Relaxed structures from a DFT study of CH3C(C)(CH3)NH2 adsorbed on Rh(111)

They can include metastable forms and reference structures, such as a clean host or a free molecule. Learned potentials proposed many of the starting structures, and made any amorphous part.

A slab (C4H8NRh64), relaxed in rev-vdW-DF2 with the first 32 atoms held:
77
Lattice="10.7803 0 0 -5.3901 9.336 0 0 0 25" pbc="T T F"
Rh 0 1.556 6
Rh 2.695 1.556 6
Rh 5.39 1.556 6
Rh 8.085 1.556 6
Rh -1.347 3.89 6
Rh 1.347 3.89 6
Rh 4.043 3.89 6
Rh 6.738 3.89 6
Rh -2.695 6.224 6
Rh 0 6.224 6
Rh 2.695 6.224 6
Rh 5.39 6.224 6
Rh -4.043 8.558 6
Rh -1.348 8.558 6
Rh 1.348 8.558 6
Rh 4.043 8.558 6
Rh 1.347 0.778 8.2
Rh 4.043 0.778 8.2
Rh 6.738 0.778 8.2
Rh 9.433 0.778 8.2
Rh 0 3.112 8.2
Rh 2.695 3.112 8.2
Rh 5.39 3.112 8.2
Rh 8.085 3.112 8.2
Rh -1.347 5.446 8.2
Rh 1.347 5.446 8.2
Rh 4.043 5.446 8.2
Rh 6.738 5.446 8.2
Rh -2.695 7.78 8.2
Rh 0 7.78 8.2
Rh 2.695 7.78 8.2
Rh 5.39 7.78 8.2
Rh 5.374 4.657 10.342
Rh 4.035 7.003 10.344
Rh 2.675 9.334 10.341
Rh 1.343 2.341 10.369
Rh 4.028 2.333 10.365
Rh 6.726 2.333 10.365
Rh 9.429 2.335 10.362
Rh 0.002 4.675 10.37
Rh 2.698 4.685 10.386
Rh 8.078 4.672 10.362
Rh -4.047 7.013 10.366
Rh -1.348 7.006 10.372
Rh 1.357 7.004 10.38
Rh -5.387 9.331 10.373
Rh -2.725 9.324 10.417
Rh -0.013 9.333 10.365
Rh -0.011 1.594 12.532
Rh 2.682 1.565 12.538
Rh 5.379 1.561 12.534
Rh 8.074 1.571 12.532
Rh -1.348 3.901 12.53
Rh 1.357 3.919 12.544
Rh 4.042 3.857 12.532
Rh 6.735 3.884 12.535
Rh -2.671 6.213 12.53
Rh 0.026 6.229 12.547
Rh 5.46 6.176 12.523
Rh -1.352 8.555 12.544
Rh 1.305 8.591 12.527
Rh 4.024 8.647 12.525
Rh 2.724 6.253 12.711
Rh -4.06 8.554 12.69
C 4.237 7.116 13.738
N -4.64 8.221 14.793
C 4.835 7.465 15.102
H -3.845 7.722 15.208
H -4.675 9.159 15.208
H 5.896 5.576 15.357
H 3.727 9.326 15.355
C 5.168 6.201 15.899
C 3.905 8.385 15.898
H 4.257 5.602 16.037
H 2.932 7.893 16.036
H 5.572 6.464 16.89
H 4.334 8.604 16.889

A slab (C4H8NRh64), relaxed in rev-vdW-DF2 with the first 32 atoms held:
77
Lattice="10.7803 0 0 -5.3901 9.336 0 0 0 25" pbc="T T F"
Rh 0 1.556 6
Rh 2.695 1.556 6
Rh 5.39 1.556 6
Rh 8.085 1.556 6
Rh -1.347 3.89 6
Rh 1.347 3.89 6
Rh 4.043 3.89 6
Rh 6.738 3.89 6
Rh -2.695 6.224 6
Rh 0 6.224 6
Rh 2.695 6.224 6
Rh 5.39 6.224 6
Rh -4.043 8.558 6
Rh -1.348 8.558 6
Rh 1.348 8.558 6
Rh 4.043 8.558 6
Rh 1.347 0.778 8.2
Rh 4.043 0.778 8.2
Rh 6.738 0.778 8.2
Rh 9.433 0.778 8.2
Rh 0 3.112 8.2
Rh 2.695 3.112 8.2
Rh 5.39 3.112 8.2
Rh 8.085 3.112 8.2
Rh -1.347 5.446 8.2
Rh 1.347 5.446 8.2
Rh 4.043 5.446 8.2
Rh 6.738 5.446 8.2
Rh -2.695 7.78 8.2
Rh 0 7.78 8.2
Rh 2.695 7.78 8.2
Rh 5.39 7.78 8.2
Rh 2.69 0.007 10.363
Rh 5.386 0.002 10.364
Rh 8.081 0.001 10.36
Rh 10.773 0.004 10.362
Rh -1.349 2.34 10.366
Rh 1.353 2.338 10.365
Rh 4.031 2.339 10.36
Rh 6.73 2.339 10.363
Rh 0.005 4.678 10.362
Rh 2.689 4.685 10.383
Rh 5.376 4.677 10.361
Rh 8.08 4.671 10.369
Rh -1.348 7.003 10.358
Rh 1.349 6.999 10.384
Rh 4.034 6.997 10.387
Rh 6.73 7.004 10.36
Rh 2.689 1.52 12.531
Rh -0.01 1.562 12.537
Rh 5.386 1.559 12.538
Rh 8.078 1.563 12.531
Rh -1.357 3.891 12.538
Rh 6.735 3.894 12.539
Rh -2.705 6.229 12.531
Rh -0.062 6.248 12.527
Rh 5.428 6.242 12.527
Rh -4.052 8.561 12.53
Rh -1.357 8.564 12.531
Rh 1.329 8.587 12.526
Rh 4.045 8.583 12.523
Rh 4.098 3.85 12.598
Rh 1.286 3.856 12.598
Rh 2.683 6.29 12.72
C 2.696 4.539 13.758
N 2.655 6.529 14.871
C 2.692 5.052 15.192
H 1.798 6.998 15.177
H 3.477 7.045 15.198
H 0.532 4.95 15.428
H 4.857 5.056 15.39
C 3.972 4.706 15.945
H 4.056 3.615 16.046
C 1.443 4.642 15.965
H 1.416 3.548 16.066
H 3.962 5.157 16.95
H 1.45 5.092 16.971

A slab (C4H8NRh64), relaxed in rev-vdW-DF2 with the first 32 atoms held:
77
Lattice="10.7803 0 0 -5.3901 9.336 0 0 0 25" pbc="T T F"
Rh 0 1.556 6
Rh 2.695 1.556 6
Rh 5.39 1.556 6
Rh 8.085 1.556 6
Rh -1.347 3.89 6
Rh 1.347 3.89 6
Rh 4.043 3.89 6
Rh 6.738 3.89 6
Rh -2.695 6.224 6
Rh 0 6.224 6
Rh 2.695 6.224 6
Rh 5.39 6.224 6
Rh -4.043 8.558 6
Rh -1.348 8.558 6
Rh 1.348 8.558 6
Rh 4.043 8.558 6
Rh 1.347 0.778 8.2
Rh 4.043 0.778 8.2
Rh 6.738 0.778 8.2
Rh 9.433 0.778 8.2
Rh 0 3.112 8.2
Rh 2.695 3.112 8.2
Rh 5.39 3.112 8.2
Rh 8.085 3.112 8.2
Rh -1.347 5.446 8.2
Rh 1.347 5.446 8.2
Rh 4.043 5.446 8.2
Rh 6.738 5.446 8.2
Rh -2.695 7.78 8.2
Rh 0 7.78 8.2
Rh 2.695 7.78 8.2
Rh 5.39 7.78 8.2
Rh 2.691 0.005 10.364
Rh 5.385 0.003 10.371
Rh 8.081 0 10.366
Rh 10.773 0.004 10.367
Rh -1.35 2.338 10.366
Rh 1.353 2.338 10.367
Rh 4.031 2.341 10.365
Rh 6.73 2.338 10.365
Rh 0.002 4.676 10.365
Rh 2.689 4.672 10.355
Rh 5.379 4.675 10.365
Rh 8.08 4.671 10.371
Rh -1.349 7.003 10.366
Rh 1.342 6.996 10.364
Rh 4.042 6.995 10.368
Rh 6.731 7.003 10.364
Rh 2.688 1.523 12.53
Rh -0.009 1.564 12.536
Rh 5.381 1.563 12.539
Rh 8.077 1.561 12.532
Rh -1.352 3.89 12.538
Rh 6.727 3.894 12.539
Rh -2.705 6.227 12.533
Rh -0.044 6.249 12.533
Rh 5.415 6.247 12.53
Rh -4.051 8.563 12.531
Rh -1.355 8.565 12.533
Rh 1.346 8.562 12.537
Rh 4.031 8.561 12.537
Rh 1.306 3.878 12.602
Rh 4.07 3.873 12.618
Rh 2.685 6.264 12.603
C 2.684 4.672 13.799
C 2.622 4.713 15.33
H 0.597 5.14 15.416
H 1.557 6.487 15.419
H 1.509 2.841 15.507
H 4.03 6.372 15.505
H 3.279 2.648 15.565
H 4.787 4.761 15.574
N 1.481 5.525 15.767
C 2.443 3.291 15.879
C 3.907 5.344 15.882
H 2.406 3.331 16.977
H 3.852 5.372 16.98

A slab (C4H8NRh64), relaxed in rev-vdW-DF2 with the first 32 atoms held:
77
Lattice="10.7803 0 0 -5.3901 9.336 0 0 0 25" pbc="T T F"
Rh 0 1.556 6
Rh 2.695 1.556 6
Rh 5.39 1.556 6
Rh 8.085 1.556 6
Rh -1.347 3.89 6
Rh 1.347 3.89 6
Rh 4.043 3.89 6
Rh 6.738 3.89 6
Rh -2.695 6.224 6
Rh 0 6.224 6
Rh 2.695 6.224 6
Rh 5.39 6.224 6
Rh -4.043 8.558 6
Rh -1.348 8.558 6
Rh 1.348 8.558 6
Rh 4.043 8.558 6
Rh 1.347 0.778 8.2
Rh 4.043 0.778 8.2
Rh 6.738 0.778 8.2
Rh 9.433 0.778 8.2
Rh 0 3.112 8.2
Rh 2.695 3.112 8.2
Rh 5.39 3.112 8.2
Rh 8.085 3.112 8.2
Rh -1.347 5.446 8.2
Rh 1.347 5.446 8.2
Rh 4.043 5.446 8.2
Rh 6.738 5.446 8.2
Rh -2.695 7.78 8.2
Rh 0 7.78 8.2
Rh 2.695 7.78 8.2
Rh 5.39 7.78 8.2
Rh 2.69 0.003 10.371
Rh 5.386 0 10.367
Rh 8.078 0.004 10.367
Rh 10.775 0.005 10.364
Rh -1.342 2.34 10.372
Rh 1.336 2.339 10.362
Rh 4.035 2.338 10.365
Rh 6.736 2.338 10.367
Rh -2.692 4.675 10.366
Rh -0.006 4.671 10.355
Rh 2.684 4.675 10.363
Rh 5.385 4.671 10.371
Rh -1.355 6.997 10.362
Rh 1.346 6.995 10.37
Rh 4.035 7.003 10.366
Rh 6.735 7.003 10.364
Rh -0.005 1.523 12.53
Rh 2.687 1.562 12.538
Rh 5.382 1.561 12.532
Rh 8.077 1.565 12.537
Rh 4.035 3.893 12.539
Rh 6.736 3.89 12.538
Rh 2.719 6.244 12.535
Rh 5.38 6.227 12.533
Rh -2.741 6.251 12.529
Rh -4.05 8.565 12.533
Rh -1.349 8.56 12.536
Rh 1.337 8.562 12.538
Rh 4.034 8.563 12.531
Rh -1.385 3.882 12.62
Rh 1.379 3.871 12.602
Rh -0.01 6.265 12.602
C 0.009 4.675 13.799
C 0.073 4.709 15.331
H 2.142 4.723 15.421
H 1.471 6.235 15.413
H 0.783 2.651 15.501
H -0.969 6.619 15.512
H -0.989 2.823 15.583
H -2.039 5.196 15.558
N 1.352 5.279 15.767
C -0.035 3.282 15.883
C -1.061 5.585 15.878
H 0.025 3.316 16.98
H -1.013 5.591 16.977

A slab (C4H8NRh64), relaxed in rev-vdW-DF2 with the first 32 atoms held:
77
Lattice="10.7803 0 0 -5.3901 9.336 0 0 0 25" pbc="T T F"
Rh 0 1.556 6
Rh 2.695 1.556 6
Rh 5.39 1.556 6
Rh 8.085 1.556 6
Rh -1.347 3.89 6
Rh 1.347 3.89 6
Rh 4.043 3.89 6
Rh 6.738 3.89 6
Rh -2.695 6.224 6
Rh 0 6.224 6
Rh 2.695 6.224 6
Rh 5.39 6.224 6
Rh -4.043 8.558 6
Rh -1.348 8.558 6
Rh 1.348 8.558 6
Rh 4.043 8.558 6
Rh 1.347 0.778 8.2
Rh 4.043 0.778 8.2
Rh 6.738 0.778 8.2
Rh 9.433 0.778 8.2
Rh 0 3.112 8.2
Rh 2.695 3.112 8.2
Rh 5.39 3.112 8.2
Rh 8.085 3.112 8.2
Rh -1.347 5.446 8.2
Rh 1.347 5.446 8.2
Rh 4.043 5.446 8.2
Rh 6.738 5.446 8.2
Rh -2.695 7.78 8.2
Rh 0 7.78 8.2
Rh 2.695 7.78 8.2
Rh 5.39 7.78 8.2
Rh 9.429 2.33 10.349
Rh 1.353 2.35 10.337
Rh 6.722 2.351 10.333
Rh 2.688 0.004 10.364
Rh 5.388 0.002 10.365
Rh 4.038 2.345 10.364
Rh -2.683 4.654 10.4
Rh -0.024 4.653 10.405
Rh 2.688 4.677 10.367
Rh 5.389 4.677 10.368
Rh -1.355 6.996 10.364
Rh 1.341 6.999 10.369
Rh 4.038 7.014 10.382
Rh 6.733 6.998 10.37
Rh 2.696 9.335 10.37
Rh 5.38 9.332 10.367
Rh 0.055 1.528 12.539
Rh 8.012 1.538 12.545
Rh 2.688 1.559 12.527
Rh 5.38 1.557 12.527
Rh 1.361 3.887 12.524
Rh 4.036 3.9 12.534
Rh 6.708 3.888 12.523
Rh -2.702 6.216 12.541
Rh -0.007 6.214 12.536
Rh 2.695 6.251 12.538
Rh 5.374 6.252 12.544
Rh -4.009 8.527 12.537
Rh 1.298 8.532 12.54
Rh -1.355 8.555 12.529
Rh -1.354 3.858 12.687
Rh 4.039 8.605 12.757
C 9.421 1.027 13.806
N -1.36 3.249 14.799
C 9.42 1.748 15.149
H -0.531 3.698 15.204
H 8.591 3.698 15.202
H 0.804 1.724 15.399
H 7.255 1.728 15.397
C -0.099 1.426 15.954
C 8.156 1.429 15.953
H -0.04 0.342 16.126
H 8.095 0.344 16.124
H -0.119 1.938 16.93
H 8.178 1.94 16.929
